Relaxed structures from a DFT study of cyclo[CCCHCHCH] adsorbed on Ru(10-11)

They can include metastable forms and reference structures, such as a clean host or a free molecule. Learned potentials proposed many of the starting structures, and made any amorphous part.

A slab (C5H3Ru56), relaxed in rev-vdW-DF2 with the first 28 atoms held:
64
Lattice="9.7555 0 0 -4.8777 9.4871 0 0 0 25" pbc="T T F"
Ru 3.493 0 6
Ru 8.371 1.355 6
Ru 3.493 2.711 6
Ru -1.385 4.066 6
Ru 3.493 5.421 6
Ru -1.385 6.777 6
Ru 3.493 8.132 6
Ru 0.866 0 6.343
Ru 5.743 1.355 6.343
Ru 0.866 2.711 6.343
Ru 5.744 4.066 6.343
Ru 0.866 5.421 6.343
Ru 5.744 6.777 6.343
Ru 0.866 8.132 6.343
Ru 7.241 0 8.058
Ru 2.363 1.355 8.058
Ru 7.241 2.711 8.058
Ru 2.363 4.066 8.058
Ru -2.515 5.421 8.058
Ru 2.363 6.777 8.058
Ru -2.515 8.132 8.058
Ru 4.614 0 8.401
Ru -0.264 1.355 8.401
Ru 4.614 2.711 8.401
Ru -0.264 4.066 8.401
Ru 4.614 5.421 8.401
Ru -0.264 6.777 8.401
Ru 4.614 8.132 8.401
Ru 6.113 1.356 10.139
Ru 1.205 2.729 10.115
Ru 1.206 5.414 10.115
Ru 6.113 6.787 10.137
Ru 1.211 0.019 10.151
Ru 6.121 4.075 10.169
Ru 1.207 8.129 10.15
Ru 8.344 0.005 10.486
Ru 3.472 1.369 10.489
Ru 8.348 2.716 10.491
Ru 3.468 4.069 10.485
Ru -1.408 5.422 10.492
Ru 3.472 6.775 10.491
Ru -1.416 8.134 10.486
Ru 0.147 1.383 12.149
Ru 5.027 2.689 12.128
Ru 0.168 4.068 12.148
Ru 5.02 5.455 12.127
Ru 0.147 6.761 12.148
Ru 5.004 8.163 12.136
Ru 0.126 9.468 12.133
Ru 2.336 0.001 12.42
Ru 7.255 1.293 12.425
Ru -2.508 6.845 12.424
Ru 2.336 8.136 12.419
Ru 2.367 2.661 12.562
Ru 7.264 4.071 12.559
Ru 2.366 5.477 12.558
C 3.844 3.337 13.821
C 3.84 4.793 13.817
C 5.14 2.886 14.306
C 5.133 5.254 14.303
C 6.01 4.073 14.486
H 5.341 1.927 14.787
H 5.324 6.214 14.787
H 6.811 4.076 15.236

A slab (C5H3Ru56), relaxed in rev-vdW-DF2 with the first 28 atoms held:
64
Lattice="9.7555 0 0 -4.8777 9.4871 0 0 0 25" pbc="T T F"
Ru 3.493 0 6
Ru 8.371 1.355 6
Ru 3.493 2.711 6
Ru -1.385 4.066 6
Ru 3.493 5.421 6
Ru -1.385 6.777 6
Ru 3.493 8.132 6
Ru 0.866 0 6.343
Ru 5.743 1.355 6.343
Ru 0.866 2.711 6.343
Ru 5.744 4.066 6.343
Ru 0.866 5.421 6.343
Ru 5.744 6.777 6.343
Ru 0.866 8.132 6.343
Ru 7.241 0 8.058
Ru 2.363 1.355 8.058
Ru 7.241 2.711 8.058
Ru 2.363 4.066 8.058
Ru -2.515 5.421 8.058
Ru 2.363 6.777 8.058
Ru -2.515 8.132 8.058
Ru 4.614 0 8.401
Ru -0.264 1.355 8.401
Ru 4.614 2.711 8.401
Ru -0.264 4.066 8.401
Ru 4.614 5.421 8.401
Ru -0.264 6.777 8.401
Ru 4.614 8.132 8.401
Ru 1.234 0.006 10.146
Ru 6.093 1.359 10.148
Ru 6.12 4.066 10.116
Ru 1.226 5.433 10.142
Ru 1.217 2.719 10.154
Ru 6.101 6.777 10.174
Ru 1.235 8.132 10.164
Ru 8.366 0 10.485
Ru 3.472 1.367 10.476
Ru 8.349 2.706 10.483
Ru 3.493 4.086 10.482
Ru -1.406 5.428 10.474
Ru 3.471 6.775 10.507
Ru -1.393 8.142 10.474
Ru 5.008 0.008 12.14
Ru 0.139 1.369 12.133
Ru 5.005 2.719 12.143
Ru 0.111 4.058 12.132
Ru 0.124 6.78 12.132
Ru 5.009 8.166 12.178
Ru 5.03 5.461 12.251
Ru 2.385 0.03 12.427
Ru 7.209 1.397 12.416
Ru 2.346 2.7 12.428
Ru 7.206 4.072 12.415
Ru -2.443 6.789 12.442
Ru 2.302 5.28 12.491
Ru 2.359 8.217 12.564
C 4.367 6.709 13.726
C 2.92 6.549 13.885
C 4.729 7.977 14.357
C 2.398 7.647 14.676
H -4.082 8.217 14.85
C 3.463 8.581 14.798
H 1.423 7.72 15.156
H 8.276 0.044 15.331

A slab (C5H3Ru56), relaxed in rev-vdW-DF2 with the first 28 atoms held:
64
Lattice="9.7555 0 0 -4.8777 9.4871 0 0 0 25" pbc="T T F"
Ru 3.493 0 6
Ru 8.371 1.355 6
Ru 3.493 2.711 6
Ru -1.385 4.066 6
Ru 3.493 5.421 6
Ru -1.385 6.777 6
Ru 3.493 8.132 6
Ru 0.866 0 6.343
Ru 5.743 1.355 6.343
Ru 0.866 2.711 6.343
Ru 5.744 4.066 6.343
Ru 0.866 5.421 6.343
Ru 5.744 6.777 6.343
Ru 0.866 8.132 6.343
Ru 7.241 0 8.058
Ru 2.363 1.355 8.058
Ru 7.241 2.711 8.058
Ru 2.363 4.066 8.058
Ru -2.515 5.421 8.058
Ru 2.363 6.777 8.058
Ru -2.515 8.132 8.058
Ru 4.614 0 8.401
Ru -0.264 1.355 8.401
Ru 4.614 2.711 8.401
Ru -0.264 4.066 8.401
Ru 4.614 5.421 8.401
Ru -0.264 6.777 8.401
Ru 4.614 8.132 8.401
Ru 6.112 1.357 10.15
Ru 6.092 4.082 10.147
Ru 1.217 5.441 10.145
Ru 6.118 6.783 10.117
Ru 1.223 -0.001 10.157
Ru 1.22 2.708 10.157
Ru 1.236 8.145 10.172
Ru 8.345 0.006 10.492
Ru 3.488 1.37 10.479
Ru 8.354 2.717 10.474
Ru 3.46 4.084 10.483
Ru -1.405 5.424 10.47
Ru 3.478 6.789 10.49
Ru -1.39 8.136 10.475
Ru 4.99 0.019 12.137
Ru 0.161 1.377 12.138
Ru 5.002 2.736 12.126
Ru 0.129 4.07 12.135
Ru 5.02 5.43 12.131
Ru 0.09 6.757 12.138
Ru 5.046 8.175 12.208
Ru 2.388 0.024 12.43
Ru 2.352 2.721 12.428
Ru 7.219 4.103 12.414
Ru 2.33 5.381 12.414
Ru -2.531 6.788 12.423
Ru 7.253 1.529 12.485
Ru 2.304 8.044 12.693
C 7.836 0.226 13.916
C 3.997 8.674 13.878
C 3.445 7.518 14.577
C 1.804 9.145 14.612
H 3.977 6.587 14.765
H 5.762 0.186 14.861
C 2.102 7.797 14.973
H 1.428 7.106 15.476

A slab (C5H3Ru56), relaxed in rev-vdW-DF2 with the first 28 atoms held:
64
Lattice="9.7555 0 0 -4.8777 9.4871 0 0 0 25" pbc="T T F"
Ru 3.493 0 6
Ru 8.371 1.355 6
Ru 3.493 2.711 6
Ru -1.385 4.066 6
Ru 3.493 5.421 6
Ru -1.385 6.777 6
Ru 3.493 8.132 6
Ru 0.866 0 6.343
Ru 5.743 1.355 6.343
Ru 0.866 2.711 6.343
Ru 5.744 4.066 6.343
Ru 0.866 5.421 6.343
Ru 5.744 6.777 6.343
Ru 0.866 8.132 6.343
Ru 7.241 0 8.058
Ru 2.363 1.355 8.058
Ru 7.241 2.711 8.058
Ru 2.363 4.066 8.058
Ru -2.515 5.421 8.058
Ru 2.363 6.777 8.058
Ru -2.515 8.132 8.058
Ru 4.614 0 8.401
Ru -0.264 1.355 8.401
Ru 4.614 2.711 8.401
Ru -0.264 4.066 8.401
Ru 4.614 5.421 8.401
Ru -0.264 6.777 8.401
Ru 4.614 8.132 8.401
Ru 6.113 4.082 10.122
Ru 1.223 5.425 10.148
Ru 1.24 8.132 10.123
Ru 1.235 0.011 10.152
Ru 6.101 1.361 10.168
Ru 1.236 2.714 10.152
Ru 6.102 6.788 10.15
Ru 8.347 0 10.467
Ru 3.481 1.36 10.513
Ru 8.347 2.722 10.468
Ru 3.486 4.051 10.502
Ru -1.399 5.438 10.481
Ru 3.479 6.772 10.482
Ru -1.392 8.157 10.5
Ru 0.121 1.361 12.121
Ru 0.12 4.074 12.135
Ru 5.01 5.426 12.141
Ru 0.135 6.788 12.139
Ru 5.004 8.132 12.134
Ru 5.025 0.025 12.219
Ru 5.029 2.699 12.219
Ru 7.294 1.361 12.434
Ru 7.218 4.072 12.416
Ru 2.335 5.438 12.423
Ru -2.538 6.77 12.428
Ru 2.344 8.144 12.416
Ru 2.317 2.805 12.497
Ru -2.56 9.41 12.496
C 2.97 1.364 13.845
C 4.446 1.362 13.754
C 4.924 1.362 15.102
C 2.629 1.364 15.234
H 5.973 1.362 15.399
H 1.619 1.365 15.64
C 3.824 1.363 15.978
H 3.886 1.364 17.066

A slab (C5H3Ru56), relaxed in rev-vdW-DF2 with the first 28 atoms held:
64
Lattice="9.7555 0 0 -4.8777 9.4871 0 0 0 25" pbc="T T F"
Ru 3.493 0 6
Ru 8.371 1.355 6
Ru 3.493 2.711 6
Ru -1.385 4.066 6
Ru 3.493 5.421 6
Ru -1.385 6.777 6
Ru 3.493 8.132 6
Ru 0.866 0 6.343
Ru 5.743 1.355 6.343
Ru 0.866 2.711 6.343
Ru 5.744 4.066 6.343
Ru 0.866 5.421 6.343
Ru 5.744 6.777 6.343
Ru 0.866 8.132 6.343
Ru 7.241 0 8.058
Ru 2.363 1.355 8.058
Ru 7.241 2.711 8.058
Ru 2.363 4.066 8.058
Ru -2.515 5.421 8.058
Ru 2.363 6.777 8.058
Ru -2.515 8.132 8.058
Ru 4.614 0 8.401
Ru -0.264 1.355 8.401
Ru 4.614 2.711 8.401
Ru -0.264 4.066 8.401
Ru 4.614 5.421 8.401
Ru -0.264 6.777 8.401
Ru 4.614 8.132 8.401
Ru 6.091 1.367 10.128
Ru 6.092 4.068 10.128
Ru 1.235 5.439 10.119
Ru 6.097 6.774 10.149
Ru 1.221 8.15 10.15
Ru -3.64 9.482 10.121
Ru 1.228 2.717 10.162
Ru 8.356 0.032 10.507
Ru 3.472 1.359 10.479
Ru 8.355 2.715 10.522
Ru 3.472 4.076 10.479
Ru -1.397 5.4 10.511
Ru 3.474 6.795 10.48
Ru -1.404 8.124 10.482
Ru 5.009 2.717 12.138
Ru 5.007 5.437 12.145
Ru 0.133 6.794 12.139
Ru 5.013 8.127 12.139
Ru 0.134 9.485 12.142
Ru 0.148 1.346 12.232
Ru 0.147 4.088 12.231
Ru 2.412 2.715 12.44
Ru 2.349 5.434 12.413
Ru -2.54 6.805 12.42
Ru 2.343 8.111 12.42
Ru -2.526 9.486 12.414
Ru 7.21 1.322 12.518
Ru 7.207 4.109 12.519
C -0.911 1.991 13.82
C -0.912 3.455 13.824
C 7.809 1.547 14.733
C -1.948 3.892 14.739
H 7.678 0.548 15.147
C 7.171 2.718 15.242
H -2.086 4.891 15.154
H 6.351 2.716 15.961
